Relaxed surfaces of ThNbC2 (Pnma)

Miller indices refer to the conventional cell with roughly a = 5.9 Å, b = 3.5 Å, c = 11.3 Å. A slab's termination, or an adsorbate's site, needn't be the most stable one. Unless it was free, the lattice is the bulk crystal's, which may come from another functional.

A (101) slab with C2Th8 beyond the crystal's formula (34 C, 16 Nb and 24 Th atoms), relaxed in r2SCAN:
74
Lattice="7.0677 0 0 0 12.8686 0 0 0 28.6081" pbc="T T F"
Th 2.652 1.493 8.035
Th 6.182 1.477 8.041
C 0.886 2.927 8.531
C 4.414 2.933 8.534
Th 0.933 8.268 8.958
Th 4.367 8.269 8.958
Th 2.651 4.828 9.404
Th 6.183 4.825 9.413
C 2.649 9.879 9.401
Th 0.921 11.718 10.232
Th 4.379 11.718 10.233
C 2.649 0.907 10.364
C 6.185 0.944 10.379
C 2.651 7.141 10.457
C 6.184 7.198 10.468
Nb 0.888 2.246 10.747
Nb 4.412 2.243 10.749
C 0.889 4.444 11.111
C 4.412 4.446 11.118
Nb 2.647 9.136 11.618
Nb 6.186 9.111 11.628
Nb 0.897 6.577 11.759
Nb 4.403 6.58 11.76
C 6.185 11.247 11.991
C 2.649 11.276 12.069
Nb 6.186 0.582 12.645
Nb 2.648 0.579 12.654
C 0.875 8.588 12.834
C 4.426 8.589 12.836
C 0.874 1.869 12.91
C 4.426 1.868 12.914
Th 2.653 4.016 13.112
Th 6.182 4.025 13.11
C 0.887 5.715 13.864
C 4.414 5.729 13.879
Th 0.884 10.902 14
Th 4.417 10.904 13.995
Th 2.65 7.56 14.608
Th 6.185 7.558 14.613
C 2.647 12.747 14.745
C 6.188 12.732 14.729
Th 0.881 1.577 15.496
Th 4.42 1.568 15.498
C 2.66 3.724 15.698
C 6.176 3.725 15.694
C 2.659 9.874 15.774
C 6.176 9.873 15.772
Nb 0.886 5.014 15.954
Nb 4.416 5.011 15.963
C 0.885 7.186 16.54
C 4.417 7.215 16.617
Nb 2.636 11.885 16.849
Nb 6.198 11.882 16.848
Nb 0.886 9.326 16.99
Nb 4.415 9.351 16.981
C 2.645 1.149 17.497
C 6.189 1.148 17.491
Nb 2.646 3.347 17.861
Nb 6.189 3.35 17.859
C 4.418 11.264 18.14
C 4.417 4.65 18.229
C 0.885 4.686 18.245
C 0.883 11.321 18.151
Th 2.613 6.743 18.376
Th 6.222 6.744 18.376
Th 0.883 0.765 19.204
Th 4.418 0.768 19.195
C 0.885 8.583 19.207
Th 2.6 10.194 19.65
Th 6.235 10.193 19.65
C 2.648 2.666 20.077
C 6.188 2.66 20.074
Th 0.882 4.101 20.573
Th 4.42 4.117 20.567

A (101) slab with C2Th4 beyond the crystal's formula (18 C, 8 Nb and 12 Th atoms), relaxed in r2SCAN:
38
Lattice="3.5338 0 0 0 12.8686 0 0 0 28.6081" pbc="T T F"
Th 2.65 1.471 8.039
C 0.883 2.901 8.543
Th 0.883 8.341 8.882
Th 2.65 4.8 9.427
C 2.65 9.848 9.403
Th 0.883 11.657 10.211
C 2.65 0.934 10.377
C 2.65 7.103 10.539
Nb 0.883 2.22 10.757
C 0.883 4.447 11.107
Nb 2.65 9.122 11.598
Nb 0.883 6.583 11.76
C 2.65 11.277 12.062
Nb 2.65 0.564 12.663
C 0.883 8.592 12.813
C 0.883 1.856 12.913
Th 2.65 4.009 13.11
C 0.883 5.724 13.852
Th 0.883 10.893 13.989
Th 2.65 7.569 14.619
C 2.65 12.738 14.756
Th 0.883 1.585 15.498
C 2.65 3.737 15.695
C 2.65 9.87 15.795
Nb 0.883 5.029 15.945
C 0.883 7.185 16.546
Nb 2.65 11.878 16.848
Nb 0.883 9.34 17.01
C 2.65 1.146 17.501
Nb 2.65 3.373 17.851
C 0.883 11.359 18.069
C 0.883 4.659 18.231
Th 2.65 6.805 18.398
Th 0.883 0.794 19.181
C 0.883 8.614 19.205
Th 2.65 10.121 19.726
C 2.65 2.692 20.066
Th 0.883 4.122 20.569

A (101) slab with Th4 beyond the crystal's formula (16 C, 8 Nb and 12 Th atoms), relaxed in r2SCAN:
36
Lattice="3.5338 0 0 0 12.8686 0 0 0 28.6081" pbc="T T F"
Th 2.65 1.464 8.042
C 0.883 2.929 8.517
Th 0.883 8.185 9.018
Th 2.65 4.826 9.385
Th 0.883 11.772 10.291
C 2.65 0.925 10.373
C 2.65 7.198 10.453
Nb 0.883 2.236 10.746
C 0.883 4.433 11.106
Nb 2.65 9.097 11.645
Nb 0.883 6.551 11.761
C 2.65 11.243 11.996
Nb 2.65 0.592 12.659
C 0.883 8.587 12.845
C 0.883 1.897 12.923
Th 2.65 4.012 13.109
C 0.883 5.725 13.883
Th 0.883 10.903 14.001
Th 2.65 7.559 14.607
C 2.65 12.737 14.725
Th 0.883 1.581 15.5
C 2.65 3.696 15.685
C 2.65 9.875 15.763
Nb 0.883 5.002 15.95
C 0.883 7.218 16.612
Nb 2.65 11.911 16.847
Nb 0.883 9.365 16.963
C 2.65 1.16 17.502
Nb 2.65 3.358 17.862
C 0.883 4.669 18.235
C 0.883 11.264 18.156
Th 2.65 6.69 18.317
Th 0.883 0.768 19.223
Th 2.65 10.276 19.59
C 2.65 2.664 20.091
Th 0.883 4.129 20.566

A (101) slab with Th2 beyond the crystal's formula (16 C, 8 Nb and 10 Th atoms), relaxed in r2SCAN:
34
Lattice="3.5338 0 0 0 12.8686 0 0 0 26.8616" pbc="T T F"
Th 0.883 5.594 8.001
C 2.65 7.14 8.524
Th 2.65 2.208 8.589
Th 0.883 8.937 9.377
C 2.65 4.352 9.622
C 2.65 11.124 9.573
Nb 0.883 12.23 9.999
C 0.883 1.562 10.071
Nb 2.65 6.338 10.708
Nb 0.883 3.833 10.885
C 2.65 8.506 11.197
C 0.883 5.799 11.93
Nb 2.65 10.587 11.87
C 0.883 11.957 12.056
Th 2.65 1.219 12.235
C 0.883 2.912 12.923
Th 0.883 8.066 13.131
Th 2.65 4.802 13.731
C 2.65 9.957 13.939
Th 0.883 11.649 14.626
C 2.65 0.912 14.805
C 2.65 7.07 14.931
Nb 0.883 2.282 14.991
C 0.883 4.363 15.664
Nb 2.65 9.036 15.977
Nb 0.883 6.53 16.154
C 2.65 11.307 16.79
Nb 2.65 0.639 16.862
C 0.883 8.517 17.24
C 0.883 1.745 17.289
Th 2.65 3.931 17.485
C 0.883 5.729 18.338
Th 0.883 10.661 18.273
Th 2.65 7.275 18.86

A (101) slab with C2Th8 beyond the crystal's formula (34 C, 16 Nb and 24 Th atoms), relaxed in r2SCAN:
74
Lattice="7.0677 0 0 0 12.8686 0 0 0 28.6081" pbc="T T F"
Th 2.581 1.424 8.104
Th 6.252 1.422 8.106
C 0.883 2.941 8.527
Th 0.885 8.341 8.88
Th 4.416 8.351 8.868
Th 2.615 4.844 9.442
Th 6.221 4.846 9.442
C 2.656 9.85 9.396
C 6.179 9.847 9.395
Th 0.884 11.684 10.187
Th 4.418 11.672 10.214
C 2.648 0.929 10.405
C 6.187 0.934 10.407
C 2.657 7.106 10.534
C 6.178 7.107 10.538
Nb 0.885 2.213 10.774
Nb 4.416 2.196 10.821
C 4.42 4.415 11.025
C 0.882 4.453 11.106
Nb 2.65 9.131 11.59
Nb 6.185 9.132 11.591
Nb 0.885 6.594 11.768
Nb 4.416 6.594 11.751
C 2.649 11.278 12.067
C 6.186 11.282 12.068
Nb 2.632 0.563 12.664
Nb 6.202 0.566 12.672
C 0.881 8.601 12.813
C 4.419 8.595 12.803
C 0.882 1.864 12.939
C 4.418 1.855 12.906
Th 2.644 4.012 13.118
Th 6.193 4.016 13.119
C 0.884 5.739 13.831
C 4.417 5.726 13.82
Th 0.884 10.889 13.994
Th 4.417 10.893 13.994
Th 2.65 7.572 14.614
Th 6.184 7.569 14.614
C 2.65 12.723 14.777
C 6.184 12.736 14.788
Th 0.89 1.581 15.49
Th 4.409 1.577 15.489
C 2.651 3.729 15.669
C 6.184 3.738 15.702
C 2.653 9.861 15.795
C 6.182 9.866 15.805
Nb 0.902 5.03 15.944
Nb 4.399 5.028 15.936
C 0.885 7.183 16.541
C 4.416 7.18 16.54
Nb 2.649 11.868 16.84
Nb 6.185 11.868 16.857
Nb 0.884 9.331 17.018
Nb 4.417 9.33 17.017
C 2.652 1.141 17.503
C 6.182 1.179 17.583
Nb 2.649 3.38 17.834
Nb 6.185 3.397 17.787
C 0.877 11.356 18.074
C 4.423 11.355 18.07
C 0.886 4.664 18.203
C 4.415 4.66 18.201
Th 2.65 6.778 18.421
Th 6.184 6.79 18.394
Th 0.919 0.749 19.166
Th 4.38 0.747 19.166
C 0.878 8.612 19.213
C 4.422 8.615 19.213
Th 2.649 10.121 19.728
Th 6.185 10.111 19.74
C 2.651 2.652 20.081
Th 0.952 4.169 20.505
Th 4.349 4.172 20.502

A (101) slab with Th8 beyond the crystal's formula (32 C, 16 Nb and 24 Th atoms), relaxed in r2SCAN:
72
Lattice="7.0677 0 0 0 12.8686 0 0 0 28.6081" pbc="T T F"
Th 2.561 1.428 8.089
Th 6.241 1.4 8.108
C 0.882 2.955 8.521
Th 0.934 8.266 8.955
Th 4.369 8.284 8.951
Th 2.617 4.87 9.419
Th 6.23 4.865 9.429
C 2.65 9.878 9.391
Th 0.911 11.741 10.21
Th 4.378 11.73 10.242
C 2.642 0.919 10.396
C 6.188 0.946 10.417
C 2.663 7.143 10.461
C 6.174 7.191 10.483
Nb 0.889 2.23 10.763
Nb 4.414 2.206 10.815
C 4.416 4.407 11.025
C 0.891 4.447 11.108
Nb 2.645 9.142 11.612
Nb 6.186 9.113 11.625
Nb 0.897 6.582 11.766
Nb 4.408 6.585 11.754
C 6.182 11.257 11.991
C 2.647 11.283 12.072
Nb 2.628 0.578 12.661
Nb 6.206 0.582 12.659
C 0.877 8.602 12.83
C 4.424 8.59 12.826
C 0.872 1.882 12.94
C 4.423 1.872 12.909
Th 2.646 4.014 13.118
Th 6.191 4.024 13.119
C 0.886 5.738 13.84
C 4.417 5.733 13.842
Th 0.883 10.897 14.007
Th 4.415 10.901 13.999
Th 2.651 7.565 14.602
Th 6.187 7.561 14.61
C 2.648 12.724 14.768
C 6.185 12.729 14.767
Th 0.888 1.579 15.49
Th 4.411 1.569 15.489
C 2.662 3.711 15.669
C 6.179 3.721 15.699
C 2.657 9.86 15.778
C 6.178 9.872 15.782
Nb 0.906 5.016 15.948
Nb 4.396 5.012 15.949
C 0.887 7.179 16.536
C 4.419 7.205 16.617
Nb 2.637 11.88 16.842
Nb 6.194 11.877 16.854
Nb 0.889 9.32 16.996
Nb 4.416 9.349 16.983
C 2.643 1.146 17.5
C 6.185 1.186 17.583
Nb 2.645 3.363 17.845
Nb 6.187 3.387 17.793
C 0.871 11.319 18.147
C 4.427 11.271 18.125
C 4.413 4.647 18.191
C 0.892 4.674 18.212
Th 2.623 6.721 18.398
Th 6.223 6.732 18.366
Th 0.917 0.723 19.189
Th 4.372 0.728 19.179
C 0.883 8.584 19.217
Th 2.6 10.196 19.653
Th 6.232 10.178 19.658
C 2.651 2.639 20.087
Th 0.973 4.165 20.519
Th 4.361 4.193 20.5
